Relaxed structures: P63/mmc Ru(0001) on P4/mmm FePd(101)

2 cells of Ru(0001) on 1 of FePd(101), with [11-20] along [010]; the film is strained by +0.0% and −1.7% in the plane and +0.5% along its normal. The learned potential PET-MAD placed the film on the substrate, for up to three pairs of terminations. DFT then relaxed up to 6 Å on each side of the interface, with the rest of the substrate held and the rest of the film rigid, and the same atoms of each slab alone.

The strained slab of P63/mmc Ru(0001) alone (Ru12), relaxed in r2SCAN+rVV10:
12
Lattice="2.6999 0 0 0 4.5977 0 0 0 24" pbc="T T F"
Ru 1.358 0.766 6.698
Ru 0.007 3.066 6.697
Ru 0.007 0.008 8.761
Ru 1.357 2.307 8.761
Ru 1.357 0.773 10.9
Ru 0.007 3.072 10.9
Ru 0.007 0.003 13.062
Ru 1.357 2.302 13.062
Ru 1.357 0.761 15.22
Ru 0.007 3.06 15.22
Ru 0.008 0.005 17.282
Ru 1.358 2.304 17.282
